Relaxed structures: Fm-3m Al(110) on Imma Ca3GeO(121)

6 cells of Al(110) on 1 of Ca3GeO(121), with [1-1-1] along [1-11]; the film is strained by −3.3% and −3.6% in the plane and +3.8% along its normal. The learned potential PET-MAD placed the film on the substrate, for up to three pairs of terminations. DFT then relaxed up to 6 Å on each side of the interface, with the rest of the substrate held and the rest of the film rigid, and the same atoms of each slab alone.

The strained slab of Fm-3m Al(110) alone (Al54), relaxed in r2SCAN+rVV10:
54
Lattice="6.6461 0 0 -0.0313 9.4113 0 0 0 25.6" pbc="T T F"
Al 1.082 0.777 6.997
Al 3.292 2.346 6.997
Al 5.502 3.914 6.997
Al 1.067 5.483 6.997
Al 3.277 7.051 6.998
Al 5.487 8.62 6.997
Al 5.511 1.562 8.387
Al 1.075 3.131 8.387
Al 3.285 4.699 8.388
Al 5.495 6.268 8.388
Al 1.059 7.837 8.388
Al 3.269 9.405 8.387
Al 1.083 0.779 9.873
Al 3.293 2.347 9.873
Al 5.503 3.916 9.873
Al 1.067 5.484 9.873
Al 3.278 7.053 9.873
Al 5.488 8.621 9.873
Al 5.512 1.564 11.321
Al 1.076 3.132 11.321
Al 3.286 4.701 11.321
Al 5.496 6.269 11.321
Al 1.06 7.838 11.321
Al 3.271 9.406 11.321
Al 1.084 0.78 12.798
Al 3.295 2.349 12.798
Al 5.505 3.917 12.798
Al 1.069 5.486 12.798
Al 3.279 7.054 12.798
Al 5.489 8.623 12.798
Al 5.512 1.565 14.271
Al 1.076 3.133 14.271
Al 3.287 4.702 14.271
Al 5.497 6.27 14.271
Al 1.061 7.839 14.271
Al 3.271 9.407 14.271
Al 1.084 0.779 15.712
Al 3.294 2.348 15.712
Al 5.504 3.916 15.712
Al 1.068 5.485 15.712
Al 3.278 7.053 15.712
Al 5.488 8.622 15.712
Al 5.51 1.56 17.196
Al 1.074 3.129 17.196
Al 3.284 4.697 17.196
Al 5.494 6.266 17.196
Al 1.058 7.835 17.196
Al 3.268 9.403 17.196
Al 1.081 0.776 18.616
Al 3.291 2.345 18.616
Al 5.501 3.913 18.616
Al 1.065 5.482 18.616
Al 3.276 7.051 18.616
Al 5.486 8.619 18.616

The interface (Al54Ca42Ge14O14), relaxed in r2SCAN+rVV10:
124
Lattice="6.6461 0 0 -0.0313 9.4113 0 0 0 50.4" pbc="T T F"
Ca 4.326 4.63 7.203
Ca 2.362 9.367 7.209
Ca 6.579 7.018 8.312
Ca 0.116 2.31 8.423
O 6.334 4.663 8.374
O 0.344 9.347 8.379
Ge 3.347 2.308 8.631
Ge 3.367 7.012 8.639
Ca 1.698 4.777 10.014
Ca 4.995 9.402 10.021
Ca 5.053 4.633 10.233
Ca 1.639 9.182 10.227
Ca 3.207 2.303 11.704
Ge 0.026 2.267 11.778
O 3.351 4.644 11.825
Ge 0.028 6.973 11.785
O 3.327 9.364 11.827
Ca 3.479 7.009 11.914
Ca 5.152 4.454 13.309
Ca 1.525 9.361 13.306
Ca 4.88 0.153 13.594
Ca 1.83 4.657 13.597
Ca 6.513 7.014 14.968
Ge 3.346 2.315 15.118
O 0.019 4.662 15.113
Ge 3.339 7.008 15.109
O 0.004 9.367 15.113
Ca 0.172 2.309 15.258
Ca 4.855 4.667 16.629
Ca 1.804 9.17 16.632
Ca 1.533 4.869 16.917
Ca 5.129 9.373 16.92
Ca 3.197 2.319 18.291
Ge 0.023 2.313 18.432
O 3.334 4.673 18.436
Ge -0.002 7.032 18.441
O 3.318 9.378 18.436
Ca 3.471 7.026 18.582
Ca 5.134 4.476 19.955
Ca 1.507 9.383 19.952
Ca 4.863 0.175 20.24
Ca 1.813 4.679 20.243
Ca 6.495 7.036 21.614
Ge 3.328 2.337 21.764
O 0.002 4.684 21.759
Ge 3.321 7.03 21.755
O -0.014 9.389 21.759
Ca 0.154 2.331 21.905
Ca 4.837 4.689 23.276
Ca 1.787 9.192 23.278
Ca 1.515 4.891 23.563
Ca 5.111 9.395 23.566
Ca 3.208 2.335 24.97
Ge -0.004 2.369 25.062
O 3.312 4.704 25.066
Ge -0.014 7.072 25.097
O 3.312 9.386 25.065
Ca 3.436 7.042 25.203
Ca 5.086 0.127 26.627
Ca 1.565 4.692 26.62
Ca 5.017 4.592 26.897
Ca 1.609 9.376 26.892
O 6.454 0.019 28.344
Ge 3.317 2.326 28.255
O 0.213 4.657 28.345
Ge 3.308 7.049 28.344
Ca 6.596 7.029 28.713
Ca 0.069 2.332 28.759
Ca 4.48 0.055 29.617
Ca 2.217 4.637 29.604
Al 3.21 2.281 31.132
Al 3.189 7.075 31.093
Al 1.103 0.508 31.505
Al 5.339 4.041 31.49
Al 0.727 5.81 31.813
Al 5.698 8.165 31.852
Al 5.443 1.512 32.594
Al 1.017 3.077 32.557
Al 3.103 4.717 32.79
Al 3.329 9.303 32.811
Al 5.279 6.112 33.334
Al 1.171 7.858 33.335
Al 3.227 2.302 34.318
Al 0.966 0.888 34.374
Al 5.504 3.689 34.384
Al 1.028 5.348 34.537
Al 5.418 8.626 34.552
Al 3.224 6.992 34.677
Al 3.203 0.004 35.942
Al 3.269 4.574 35.945
Al 5.444 1.517 36.006
Al 1.03 3.054 36.01
Al 5.464 6.177 36.051
Al 0.984 7.807 36.05
Al 1.027 0.717 37.5
Al 3.237 2.286 37.5
Al 5.447 3.855 37.5
Al 1.011 5.423 37.5
Al 3.221 6.992 37.5
Al 5.432 8.56 37.5
Al 5.455 1.502 38.973
Al 1.019 3.07 38.973
Al 3.229 4.639 38.973
Al 5.439 6.208 38.973
Al 1.003 7.776 38.973
Al 3.213 9.345 38.973
Al 1.026 0.717 40.414
Al 3.237 2.285 40.414
Al 5.447 3.854 40.414
Al 1.011 5.422 40.414
Al 3.221 6.991 40.414
Al 5.431 8.559 40.414
Al 5.453 1.498 41.898
Al 1.017 3.066 41.898
Al 3.227 4.635 41.898
Al 5.437 6.203 41.898
Al 1.001 7.772 41.898
Al 3.211 9.34 41.898
Al 1.024 0.714 43.317
Al 3.234 2.282 43.317
Al 5.444 3.851 43.317
Al 1.008 5.419 43.317
Al 3.218 6.988 43.317
Al 5.428 8.556 43.317
